Relaxed crystal structures

Cu2GeS3 (Imm2), relaxed in HSE06:
{"group": "Imm2", "cell": {"a": 3.728, "b": 11.177, "c": 5.367}, "sites": [["Cu", "4d", 0, 0.334, 0], ["Ge", "2a", 0, 0, 0.0328], ["S", "2b", 0, 0.5, 0.2676], ["S", "4d", 0, 0.1657, 0.2502]]}

Ag2SiTe3 (Cmc21), relaxed in HSE06:
{"group": "Cmc2_1", "cell": {"a": 13.233, "b": 7.716, "c": 7.205}, "sites": [["Ag", "8b", 0.1596, 0.3425, 0], ["Si", "4a", 0, 0.1592, 0.4733], ["Te", "8b", 0.1573, 0.312, 0.3842], ["Te", "4a", 0, 0.1494, 0.8393]]}

Cu2SiTe3 (Cmc21), relaxed in HSE06:
{"group": "Cmc2_1", "cell": {"a": 12.569, "b": 7.272, "c": 6.915}, "sites": [["Cu", "8b", 0.1647, 0.3362, 0], ["Si", "4a", 0, 0.1681, 0.4783], ["Te", "8b", 0.1654, 0.3279, 0.3731], ["Te", "4a", 0, 0.1666, 0.8582]]}

Cu2SiSe3 (Imm2), relaxed in HSE06:
{"group": "Imm2", "cell": {"a": 3.859, "b": 11.609, "c": 5.636}, "sites": [["Cu", "4d", 0, 0.3364, 0], ["Si", "2a", 0, 0, 0.0355], ["Se", "2b", 0, 0.5, 0.2767], ["Se", "4d", 0, 0.1638, 0.2458]]}

Cu2SiSe3 (P1), relaxed in HSE06:
{"group": "P1", "cell": {"a": 6.81, "b": 6.785, "c": 10.212, "alpha": 90.6, "beta": 71.76, "gamma": 120.77}, "sites": [["Cu", "1a", 0.333, 0.667, 0], ["Cu", "1a", 0.661, 0.3154, 0.006], ["Cu", "1a", 0.4332, 0.56, 0.3364], ["Cu", "1a", 0.7672, 0.2065, 0.3379], ["Cu", "1a", 0.5496, 0.4401, 0.6683], ["Cu", "1a", 0.8989, 0.1154, 0.6734], ["Si", "1a", 0.0244, 0.0142, 0.9899], ["Si", "1a", 0.1379, 0.8919, 0.3225], ["Si", "1a", 0.2438, 0.7942, 0.6552], ["Se", "1a", 0.855, 0.9116, 0.241], ["Se", "1a", 0.1543, 0.5847, 0.2512], ["Se", "1a", 0.488, 0.2438, 0.2591], ["Se", "1a", 0.9595, 0.8106, 0.5742], ["Se", "1a", 0.278, 0.4927, 0.5889], ["Se", "1a", 0.6089, 0.1313, 0.5902], ["Se", "1a", 0.0587, 0.7028, 0.9055], ["Se", "1a", 0.3865, 0.3544, 0.922], ["Se", "1a", 0.7395, 0.0193, 0.9254]]}

Cu2SiS3 (Imm2), relaxed in HSE06:
{"group": "Imm2", "cell": {"a": 3.622, "b": 10.996, "c": 5.365}, "sites": [["Cu", "4d", 0, 0.3371, 0], ["Si", "2a", 0, 0, 0.0328], ["S", "2b", 0, 0.5, 0.2811], ["S", "4d", 0, 0.1612, 0.2373]]}

Au2SiTe3 (Cmc21), relaxed in HSE06:
{"group": "Cmc2_1", "cell": {"a": 14.834, "b": 8.694, "c": 6.73}, "sites": [["Au", "8b", 0.1243, 0.5056, 0.634], ["Si", "4a", 0, 0.1415, 0.4671], ["Te", "8b", 0.147, 0.2765, 0.3918], ["Te", "4a", 0, 0.1313, 0.846]]}

Cu2SiSe3 (Cc), relaxed in HSE06:
{"group": "Cc", "cell": {"a": 6.724, "b": 11.809, "c": 13.389, "beta": 108.32}, "sites": [["Cu", "4a", 0.0131, 0.1686, 0.002], ["Cu", "4a", 0, 0.5036, 0], ["Cu", "4a", -0.0075, 0.332, 0.2527], ["Cu", "4a", 0.0001, 0.6751, 0.2481], ["Si", "4a", 0.0251, 0.8375, 0.0109], ["Si", "4a", 0.0203, -0.0086, 0.2613], ["Se", "4a", 0.3762, 0.8349, 0.0633], ["Se", "4a", 0.3899, 0.5002, 0.0725], ["Se", "4a", 0.3911, 0.1796, 0.0587], ["Se", "4a", 0.371, 0.0042, 0.3098], ["Se", "4a", 0.3874, 0.6556, 0.3225], ["Se", "4a", 0.376, 0.3406, 0.3139]]}

Cu2SiSe3 (P31), relaxed in HSE06:
{"group": "P3_1", "cell": {"a": 6.773, "c": 19.067}, "sites": [["Cu", "3a", 0.7665, 0.8914, 0.0014], ["Cu", "3a", 0.0986, 0.5464, 0.001], ["Cu", "3a", 0.4531, 0.8829, 0.167], ["Cu", "3a", 0.7725, 0.5305, 0.1694], ["Si", "3a", 0.4308, 0.2287, 0.9947], ["Si", "3a", 0.0891, 0.2119, 0.161], ["Se", "3a", 0.4188, 0.2057, 0.1203], ["Se", "3a", 0.7874, 0.8805, 0.1271], ["Se", "3a", 0.1115, 0.5403, 0.1276], ["Se", "3a", 0.1086, 0.2127, 0.287], ["Se", "3a", 0.4531, 0.8886, 0.2929], ["Se", "3a", 0.7786, 0.5252, 0.296]]}
